Relaxed structures from a DFT study of VCp2 adsorbed on hydroxylated α-Al2O3(0001), with 15.3 bridging OH per nm²

They can include metastable forms and reference structures, such as a clean host or a free molecule. Learned potentials proposed many of the starting structures, and made any amorphous part.

The free adsorbate (C10H10V, net moment 3 μB), relaxed in r2SCAN+rVV10:
21
C10H10V
V 0 0 0
C -1.106 1.473 -1.319
C -0.975 0.252 -2.03
C 0.409 0.007 -2.229
C 1.133 1.077 -1.641
C 0.197 1.983 -1.078
H -2.033 1.933 -1.013
H -1.785 -0.381 -2.359
H 0.836 -0.845 -2.736
H 2.207 1.181 -1.622
H 0.434 2.898 -0.558
C 0.558 -1.905 1.092
C -0.829 -1.673 1.283
C -0.976 -0.453 1.994
C 0.32 0.069 2.242
C 1.268 -0.829 1.685
H 0.995 -2.751 0.584
H -1.632 -2.311 0.945
H -1.91 0 2.291
H 0.546 0.988 2.762
H 2.341 -0.712 1.706

A slab (Al49C10H31O84V, net moment 3 μB), relaxed in r2SCAN+rVV10 with the first 35 atoms held:
175
Lattice="12.5758 0 0 -6.2879 10.891 0 0 0 28" pbc="T T F"
Al 0.001 0 5
Al 8.085 1.556 5
Al 3.594 3.112 5
Al -0.897 4.668 5
Al 7.187 6.224 5
Al 2.696 7.78 5
Al -1.796 9.335 5
O 11.002 0.59 5.137
O 1.299 1.069 5.137
O 3.871 1.453 5.137
O 6.511 2.146 5.137
O 9.383 2.625 5.137
O -0.621 3.009 5.137
O 2.019 3.702 5.137
O 4.892 4.181 5.137
O 7.464 4.565 5.137
O -2.472 5.258 5.137
O 0.401 5.737 5.137
O 2.972 6.121 5.137
O 5.612 6.814 5.137
O -4.091 7.293 5.137
O -1.519 7.677 5.137
O 1.121 8.369 5.137
O 3.994 8.848 5.137
O 6.565 9.233 5.137
O -3.37 9.925 5.137
O -0.498 10.404 5.137
O 2.074 10.789 5.137
Al 5.391 1.038 6.002
Al 0.899 2.594 6.002
Al 8.984 4.149 6.002
Al 4.492 5.705 6.002
Al 0.001 7.261 6.002
Al -4.49 8.817 6.002
Al 3.594 10.373 6.002
Al 2.695 0.52 6.281
Al 10.78 2.075 6.281
Al 6.289 3.631 6.282
Al 1.797 5.187 6.281
Al -2.694 6.742 6.281
Al 5.39 8.299 6.281
Al 0.899 9.854 6.281
O 4.275 0.066 7.28
O 6.789 0.56 7.278
O 9.598 0.933 7.28
O -0.216 1.622 7.281
O 2.297 2.115 7.277
O 5.107 2.489 7.279
O 7.868 3.177 7.282
O 10.382 3.671 7.279
O 0.615 4.045 7.279
O 3.377 4.733 7.281
O 5.891 5.227 7.279
O 8.699 5.601 7.28
O -1.115 6.289 7.281
O 1.399 6.783 7.278
O 4.208 7.156 7.279
O 6.97 7.845 7.282
O -3.092 8.338 7.277
O -0.283 8.712 7.278
O 2.479 9.401 7.281
O 4.992 9.894 7.279
O -4.775 10.268 7.279
Al 2.697 7.778 8.15
Al -1.795 9.334 8.148
Al 0.001 0 8.151
Al 8.086 1.554 8.153
Al 3.595 3.111 8.152
Al -0.897 4.666 8.151
Al 7.187 6.222 8.152
Al 5.387 1.039 8.611
Al 0.896 2.595 8.611
Al 8.98 4.149 8.613
Al 4.49 5.706 8.613
Al -0.001 7.261 8.611
Al -4.495 8.817 8.611
Al 3.59 10.373 8.612
O 8.36 0.121 9.466
O 11.185 0.478 9.468
O 1.112 0.965 9.465
O 3.868 1.679 9.462
O 6.693 2.032 9.473
O 9.196 2.52 9.468
O -0.623 3.233 9.464
O 2.203 3.59 9.467
O 4.707 4.077 9.467
O 7.463 4.789 9.466
O -2.289 5.145 9.469
O 0.214 5.631 9.466
O 2.969 6.344 9.462
O 5.797 6.702 9.469
O 8.299 7.189 9.467
O -1.521 7.899 9.462
O 1.303 8.258 9.469
O 3.808 8.742 9.465
O 6.565 9.456 9.466
O -3.191 9.81 9.467
O -0.683 10.298 9.46
Al 2.694 0.519 10.386
Al 10.781 2.074 10.388
Al 6.289 3.63 10.392
Al 1.798 5.185 10.391
Al -2.696 6.742 10.385
Al 5.392 8.296 10.39
Al 0.898 9.853 10.39
Al 12.553 0.019 10.721
Al 8.064 1.576 10.727
Al 3.57 3.133 10.722
Al -0.918 4.687 10.722
Al 7.165 6.244 10.724
Al 2.676 7.796 10.718
Al -1.817 9.354 10.713
O 6.943 0.442 11.618
H 4.819 0.617 11.607
O 9.607 1.1 11.569
O -0.422 1.542 11.627
O 2.447 2 11.613
H 0.331 2.157 11.648
O 5.11 2.657 11.576
O 7.663 3.098 11.631
O -2.043 3.558 11.613
O 0.621 4.213 11.569
O 3.168 4.653 11.626
O 6.042 5.111 11.613
O 8.708 5.773 11.573
O -1.312 6.217 11.62
O 1.543 6.671 11.599
H -0.558 6.833 11.605
O 4.215 7.32 11.565
O 6.764 7.765 11.631
O -2.933 8.224 11.622
O -0.281 8.889 11.574
O 2.282 9.322 11.622
O 5.139 9.779 11.609
H 3.038 9.934 11.64
O -4.773 10.442 11.583
O -2.215 10.885 11.598
H 8.416 3.712 11.655
H 3.915 5.274 11.654
H 7.514 8.382 11.662
H 7.339 0.14 12.44
H 2.839 1.727 12.446
H -1.647 3.271 12.439
H 6.437 4.829 12.441
H -2.505 7.928 12.43
H 5.528 9.496 12.44
H 9.775 1.355 12.476
H 5.252 2.946 12.478
H 0.804 4.447 12.479
H 8.862 6.053 12.475
H 1.885 6.406 12.457
H 4.384 7.55 12.478
H -0.171 9.16 12.49
H -4.648 10.772 12.474
H 1.639 8.502 13.639
H 5.41 0.663 13.766
H -0.409 6.75 13.775
H -2.9 9.82 13.769
C 1.181 8.125 14.546
C 4.968 0.223 14.647
C 0.101 7.198 14.617
C -2.401 10.19 14.653
V -0.58 9.159 15.538
C 1.548 8.466 15.875
C 5.35 0.458 15.995
C -0.192 6.974 15.988
C -2.684 9.856 16.004
H 2.333 9.152 16.159
H 6.145 1.11 16.325
H -3.449 9.174 16.343
H -0.965 6.324 16.373
C 0.702 7.756 16.766
C -1.781 10.573 16.833
H 0.728 7.806 17.844
H -1.739 10.53 17.911

A slab (Al49C10H31O84V, net moment 3 μB), relaxed in r2SCAN+rVV10 with the first 35 atoms held:
175
Lattice="12.5758 0 0 -6.2879 10.891 0 0 0 28" pbc="T T F"
Al 0.001 0 5
Al 8.085 1.556 5
Al 3.594 3.112 5
Al -0.897 4.668 5
Al 7.187 6.224 5
Al 2.696 7.78 5
Al -1.796 9.335 5
O 11.002 0.59 5.137
O 1.299 1.069 5.137
O 3.871 1.453 5.137
O 6.511 2.146 5.137
O 9.383 2.625 5.137
O -0.621 3.009 5.137
O 2.019 3.702 5.137
O 4.892 4.181 5.137
O 7.464 4.565 5.137
O -2.472 5.258 5.137
O 0.401 5.737 5.137
O 2.972 6.121 5.137
O 5.612 6.814 5.137
O -4.091 7.293 5.137
O -1.519 7.677 5.137
O 1.121 8.369 5.137
O 3.994 8.848 5.137
O 6.565 9.233 5.137
O -3.37 9.925 5.137
O -0.498 10.404 5.137
O 2.074 10.789 5.137
Al 5.391 1.038 6.002
Al 0.899 2.594 6.002
Al 8.984 4.149 6.002
Al 4.492 5.705 6.002
Al 0.001 7.261 6.002
Al -4.49 8.817 6.002
Al 3.594 10.373 6.002
Al 2.696 0.519 6.281
Al 10.78 2.075 6.28
Al 6.289 3.631 6.281
Al 1.798 5.187 6.281
Al -2.694 6.743 6.281
Al 5.39 8.298 6.28
Al 0.899 9.854 6.281
O 4.275 0.066 7.282
O 6.789 0.559 7.279
O 9.597 0.933 7.279
O -0.216 1.622 7.279
O 2.298 2.116 7.278
O 5.106 2.489 7.28
O 7.869 3.177 7.281
O 10.382 3.671 7.278
O 0.615 4.045 7.279
O 3.377 4.733 7.282
O 5.891 5.227 7.277
O 8.7 5.6 7.278
O -1.114 6.29 7.281
O 1.4 6.783 7.279
O 4.208 7.157 7.279
O 6.971 7.845 7.28
O -3.092 8.339 7.279
O -0.283 8.713 7.28
O 2.479 9.401 7.281
O 4.992 9.895 7.277
O -4.773 10.268 7.277
Al 0.003 0 8.145
Al 7.188 6.222 8.149
Al 8.085 1.555 8.152
Al 3.595 3.11 8.153
Al -0.897 4.668 8.151
Al 2.697 7.778 8.153
Al -1.794 9.334 8.154
Al 5.387 1.038 8.613
Al 0.897 2.596 8.611
Al 8.982 4.15 8.611
Al 4.489 5.706 8.612
Al -0.001 7.263 8.613
Al -4.492 8.817 8.611
Al 3.59 10.374 8.611
O 8.36 0.12 9.466
O 11.185 0.48 9.464
O 1.115 0.965 9.46
O 3.869 1.677 9.467
O 6.694 2.033 9.469
O 9.196 2.52 9.466
O -0.623 3.235 9.462
O 2.204 3.59 9.47
O 4.706 4.077 9.467
O 7.462 4.788 9.463
O -2.288 5.147 9.467
O 0.216 5.633 9.467
O 2.973 6.346 9.466
O 5.796 6.7 9.466
O 8.301 7.186 9.463
O -1.521 7.902 9.465
O 1.306 8.258 9.471
O 3.808 8.745 9.467
O 6.564 9.457 9.457
O -3.189 9.813 9.474
O -0.685 10.3 9.47
Al 2.696 0.519 10.392
Al 10.779 2.077 10.387
Al 6.29 3.629 10.387
Al 1.799 5.187 10.389
Al -2.692 6.741 10.389
Al 5.392 8.299 10.383
Al 0.9 9.853 10.391
Al 12.554 0.02 10.706
Al 8.063 1.575 10.725
Al 3.573 3.133 10.725
Al -0.919 4.69 10.722
Al 7.168 6.241 10.717
Al 2.676 7.801 10.726
Al -1.817 9.355 10.726
O 6.939 0.444 11.613
O 9.607 1.101 11.572
O -0.411 1.552 11.607
O 2.449 2.001 11.615
H 0.338 2.172 11.623
O 5.114 2.657 11.57
O 7.663 3.099 11.627
O -2.05 3.559 11.603
H 8.419 3.711 11.647
O 0.622 4.211 11.568
O 3.172 4.655 11.63
O 6.045 5.113 11.616
O 8.706 5.771 11.57
O -1.321 6.21 11.627
O 1.552 6.669 11.613
O 4.219 7.327 11.573
O 6.768 7.77 11.608
O -2.944 8.222 11.609
H 7.518 8.389 11.633
O -0.275 8.879 11.57
O 2.279 9.324 11.632
O 5.149 9.783 11.605
H 3.027 9.946 11.636
O -4.777 10.447 11.574
O -2.22 10.874 11.635
H 4.822 0.597 11.657
H 3.925 5.269 11.654
H -0.57 6.827 11.653
H 7.327 0.165 12.445
H 2.846 1.712 12.44
H 6.454 4.814 12.431
H 1.945 6.382 12.44
H -2.57 7.933 12.445
H 5.547 9.508 12.438
H 9.753 1.338 12.489
H 5.283 2.914 12.475
H -1.693 3.292 12.452
H 0.785 4.469 12.475
H 8.881 6.015 12.479
H 4.394 7.59 12.476
H -0.111 9.129 12.479
H -4.684 10.752 12.478
H 11.781 0.868 13.618
H 7.149 7.376 13.843
H -3.733 9.444 13.788
H 3.834 9.675 13.979
C 11.496 0.442 14.573
C 7.529 7.893 14.714
C -4.173 9.014 14.677
C 4.347 10.216 14.762
V 6.413 9.679 15.567
C 11.913 0.888 15.855
C -3.948 9.439 16.013
H 0 1.718 16.053
C 7.219 7.627 16.074
C 4.24 9.973 16.157
H -3.329 10.269 16.319
H 6.571 6.842 16.435
H 3.661 9.19 16.623
C 11.316 0.05 16.833
C -4.679 8.582 16.876
H 11.446 0.127 17.902
H -4.72 8.651 17.953

A slab (Al49C10H31O84V, net moment 3 μB), relaxed in r2SCAN+rVV10 with the first 35 atoms held:
175
Lattice="12.5758 0 0 -6.2879 10.891 0 0 0 28" pbc="T T F"
Al 0.001 0 5
Al 8.085 1.556 5
Al 3.594 3.112 5
Al -0.897 4.668 5
Al 7.187 6.224 5
Al 2.696 7.78 5
Al -1.796 9.335 5
O 11.002 0.59 5.137
O 1.299 1.069 5.137
O 3.871 1.453 5.137
O 6.511 2.146 5.137
O 9.383 2.625 5.137
O -0.621 3.009 5.137
O 2.019 3.702 5.137
O 4.892 4.181 5.137
O 7.464 4.565 5.137
O -2.472 5.258 5.137
O 0.401 5.737 5.137
O 2.972 6.121 5.137
O 5.612 6.814 5.137
O -4.091 7.293 5.137
O -1.519 7.677 5.137
O 1.121 8.369 5.137
O 3.994 8.848 5.137
O 6.565 9.233 5.137
O -3.37 9.925 5.137
O -0.498 10.404 5.137
O 2.074 10.789 5.137
Al 5.391 1.038 6.002
Al 0.899 2.594 6.002
Al 8.984 4.149 6.002
Al 4.492 5.705 6.002
Al 0.001 7.261 6.002
Al -4.49 8.817 6.002
Al 3.594 10.373 6.002
Al 2.694 0.521 6.281
Al 10.781 2.075 6.281
Al 6.289 3.63 6.28
Al 1.797 5.186 6.282
Al -2.694 6.742 6.28
Al 5.39 8.299 6.281
Al 0.899 9.854 6.28
O 4.274 0.067 7.28
O 6.79 0.559 7.276
O 9.6 0.932 7.278
O -0.217 1.623 7.281
O 2.297 2.117 7.278
O 5.107 2.49 7.279
O 7.87 3.175 7.281
O 10.382 3.672 7.279
O 0.614 4.048 7.279
O 3.378 4.733 7.282
O 5.89 5.225 7.276
O 8.698 5.6 7.279
O -1.117 6.291 7.284
O 1.398 6.782 7.279
O 4.208 7.155 7.279
O 6.97 7.843 7.28
O -3.093 8.339 7.28
O -0.286 8.711 7.28
O 2.479 9.399 7.279
O 4.995 9.894 7.279
O -4.775 10.267 7.279
Al 8.089 1.551 8.15
Al 7.185 6.221 8.145
Al 2.696 7.778 8.149
Al -1.798 9.338 8.146
Al 0.002 0.003 8.158
Al 3.593 3.11 8.156
Al -0.897 4.666 8.155
Al 5.388 1.042 8.608
Al 0.896 2.599 8.616
Al 8.982 4.143 8.611
Al 4.485 5.701 8.611
Al -0.006 7.263 8.613
Al -4.493 8.821 8.607
Al 3.599 10.372 8.612
O 8.364 0.117 9.46
O 11.194 0.469 9.471
O 1.112 0.965 9.461
O 3.872 1.686 9.457
O 6.699 2.027 9.465
O 9.203 2.514 9.467
O -0.623 3.239 9.466
O 2.204 3.599 9.468
O 4.708 4.077 9.47
O 7.459 4.779 9.461
O -2.294 5.148 9.469
O 0.207 5.638 9.472
O 2.97 6.346 9.466
O 5.79 6.691 9.468
O 8.293 7.186 9.466
O -1.53 7.907 9.474
O 1.302 8.257 9.466
O 3.811 8.741 9.465
O 6.57 9.444 9.467
O -3.191 9.82 9.474
O -0.678 10.299 9.456
Al 2.699 0.553 10.396
Al 10.794 2.066 10.393
Al 6.289 3.61 10.388
Al 1.793 5.189 10.393
Al -2.705 6.743 10.376
Al 5.394 8.292 10.389
Al 0.902 9.852 10.383
Al 0.012 0.002 10.736
Al 8.074 1.569 10.72
Al 3.576 3.145 10.735
Al -0.93 4.698 10.731
Al 7.148 6.201 10.709
Al 2.677 7.797 10.716
Al -1.805 9.378 10.707
O 4.089 0.004 11.606
O 6.944 0.44 11.605
H 4.832 0.629 11.641
O 9.612 1.091 11.567
O -0.412 1.538 11.615
O 2.429 2.034 11.58
H 0.353 2.138 11.648
O 5.117 2.645 11.563
O 7.669 3.088 11.625
O -2.05 3.557 11.611
H 8.432 3.69 11.646
O 0.611 4.233 11.574
O 3.169 4.667 11.633
O 6.039 5.084 11.621
O 8.703 5.785 11.561
O -1.347 6.237 11.623
O 1.546 6.679 11.611
O 4.213 7.334 11.589
O 6.756 7.719 11.619
H 7.589 8.202 11.609
O -2.999 8.288 11.621
O -0.286 8.88 11.572
O 2.282 9.328 11.612
O 5.172 9.765 11.612
H 3.022 9.96 11.591
O -4.737 10.56 11.636
H 3.915 5.288 11.665
H -0.59 6.848 11.651
H -4.305 9.735 11.871
H 7.325 0.175 12.446
H 2.66 1.67 12.437
H 6.45 4.785 12.437
H 1.937 6.394 12.44
H 9.758 1.307 12.489
H 5.283 2.874 12.477
H -1.681 3.276 12.451
H 0.788 4.465 12.485
H 8.871 5.971 12.485
H 4.336 7.671 12.479
H -2.619 7.988 12.453
H -0.134 9.168 12.472
H 5.53 9.515 12.47
H 11.555 0.617 13.733
H 3.207 9.752 13.682
H 5.927 6.81 13.807
H -4.739 8.677 13.902
C 11.036 0.21 14.593
C 3.671 10.168 14.565
C 6.302 7.27 14.709
C 7.331 8.25 14.755
V 5.442 9.186 15.585
C 3.307 9.881 15.908
C 11.329 0.492 15.954
C 5.892 7.008 16.043
C 7.557 8.589 16.114
H 2.524 9.205 16.221
H -0.473 1.155 16.31
H 5.125 6.311 16.346
H -4.306 9.315 16.477
C 4.153 10.63 16.765
C 6.667 7.821 16.911
H 4.129 10.626 17.845
H 6.589 7.857 17.987

A slab (Al49C10H31O84V, net moment 3 μB), relaxed in r2SCAN+rVV10 with the first 35 atoms held:
175
Lattice="12.5758 0 0 -6.2879 10.891 0 0 0 28" pbc="T T F"
Al 0.001 0 5
Al 8.085 1.556 5
Al 3.594 3.112 5
Al -0.897 4.668 5
Al 7.187 6.224 5
Al 2.696 7.78 5
Al -1.796 9.335 5
O 11.002 0.59 5.137
O 1.299 1.069 5.137
O 3.871 1.453 5.137
O 6.511 2.146 5.137
O 9.383 2.625 5.137
O -0.621 3.009 5.137
O 2.019 3.702 5.137
O 4.892 4.181 5.137
O 7.464 4.565 5.137
O -2.472 5.258 5.137
O 0.401 5.737 5.137
O 2.972 6.121 5.137
O 5.612 6.814 5.137
O -4.091 7.293 5.137
O -1.519 7.677 5.137
O 1.121 8.369 5.137
O 3.994 8.848 5.137
O 6.565 9.233 5.137
O -3.37 9.925 5.137
O -0.498 10.404 5.137
O 2.074 10.789 5.137
Al 5.391 1.038 6.002
Al 0.899 2.594 6.002
Al 8.984 4.149 6.002
Al 4.492 5.705 6.002
Al 0.001 7.261 6.002
Al -4.49 8.817 6.002
Al 3.594 10.373 6.002
Al 2.696 0.52 6.28
Al 10.78 2.075 6.28
Al 6.289 3.631 6.281
Al 1.797 5.187 6.282
Al -2.694 6.742 6.281
Al 5.39 8.298 6.281
Al 0.899 9.854 6.281
O 4.275 0.066 7.28
O 6.789 0.56 7.278
O 9.597 0.933 7.278
O -0.217 1.622 7.279
O 2.297 2.116 7.278
O 5.107 2.49 7.279
O 7.868 3.178 7.281
O 10.381 3.672 7.278
O 0.615 4.045 7.279
O 3.377 4.733 7.282
O 5.89 5.227 7.28
O 8.699 5.601 7.279
O -1.114 6.289 7.281
O 1.399 6.782 7.279
O 4.208 7.156 7.281
O 6.97 7.845 7.282
O -3.093 8.338 7.278
O -0.283 8.712 7.278
O 2.479 9.4 7.281
O 4.992 9.894 7.278
O -4.775 10.268 7.278
Al 0.001 0 8.148
Al -1.795 9.334 8.149
Al 8.086 1.555 8.151
Al 3.595 3.111 8.152
Al -0.898 4.667 8.152
Al 7.187 6.223 8.153
Al 2.696 7.777 8.153
Al 5.388 1.038 8.61
Al 0.896 2.597 8.61
Al 8.98 4.152 8.611
Al 4.489 5.707 8.614
Al -0.002 7.261 8.613
Al -4.494 8.817 8.611
Al 3.59 10.372 8.611
O 8.361 0.121 9.464
O 11.184 0.478 9.464
O 1.112 0.965 9.459
O 3.869 1.679 9.46
O 6.694 2.034 9.468
O 9.195 2.521 9.465
O -0.625 3.234 9.461
O 2.202 3.59 9.472
O 4.705 4.077 9.469
O 7.461 4.79 9.466
O -2.29 5.148 9.467
O 0.214 5.632 9.468
O 2.97 6.343 9.469
O 5.796 6.703 9.472
O 8.297 7.189 9.469
O -1.523 7.9 9.463
O 1.306 8.257 9.468
O 3.807 8.744 9.468
O 6.564 9.456 9.466
O -3.189 9.814 9.467
O -0.681 10.297 9.461
Al 2.695 0.519 10.382
Al 10.777 2.075 10.382
Al 6.29 3.631 10.388
Al 1.796 5.184 10.396
Al -2.695 6.743 10.393
Al 5.39 8.299 10.391
Al 0.901 9.852 10.387
Al 12.556 0.019 10.714
Al 8.062 1.576 10.722
Al 3.573 3.13 10.723
Al -0.922 4.691 10.722
Al 7.164 6.246 10.727
Al 2.673 7.798 10.726
Al -1.814 9.353 10.716
O 6.938 0.444 11.61
H 4.835 0.615 11.617
O 9.604 1.103 11.57
O -0.417 1.552 11.604
O 2.445 1.997 11.602
H 0.333 2.173 11.593
O 5.115 2.653 11.566
O 7.662 3.098 11.629
O -2.051 3.559 11.605
H 8.416 3.712 11.649
O 0.616 4.211 11.572
O 3.17 4.647 11.639
O 6.039 5.112 11.613
O 8.704 5.773 11.572
O -1.325 6.211 11.627
O 1.547 6.667 11.611
O 4.216 7.326 11.572
O 6.766 7.771 11.633
O -2.946 8.234 11.609
H 7.523 8.383 11.643
O -0.275 8.878 11.564
O 2.272 9.321 11.63
O 5.142 9.786 11.611
O -4.771 10.451 11.581
O -2.204 10.888 11.602
H 3.922 5.262 11.661
H -0.573 6.826 11.654
H 3.026 9.935 11.653
H 7.33 0.154 12.436
H 2.803 1.705 12.445
H 6.435 4.825 12.44
H 5.537 9.506 12.441
H 9.759 1.379 12.473
H 5.285 2.893 12.476
H -1.678 3.304 12.451
H 0.76 4.449 12.489
H 8.878 6.022 12.48
H 1.92 6.387 12.45
H 4.379 7.584 12.479
H -2.583 7.965 12.457
H -0.101 9.105 12.477
H -4.649 10.765 12.48
H 0.013 1.979 13.713
H -2.496 10.342 13.667
H 2.368 3.268 13.918
H -4.856 9.136 14.074
C 0.512 2.244 14.636
C -2.95 10.158 14.633
C 1.773 2.897 14.743
C -4.215 9.542 14.845
V 1.962 0.797 15.608
C -2.42 10.506 15.904
C 0.056 1.962 15.95
H 4.814 0.105 16.084
C 2.092 3.009 16.122
H 11.709 1.463 16.207
C -4.463 9.514 16.243
H 2.985 3.455 16.532
H 7.234 9.112 16.724
C 1.032 2.432 16.868
C -3.353 10.107 16.898
H 0.981 2.357 17.944
H -3.243 10.24 17.964
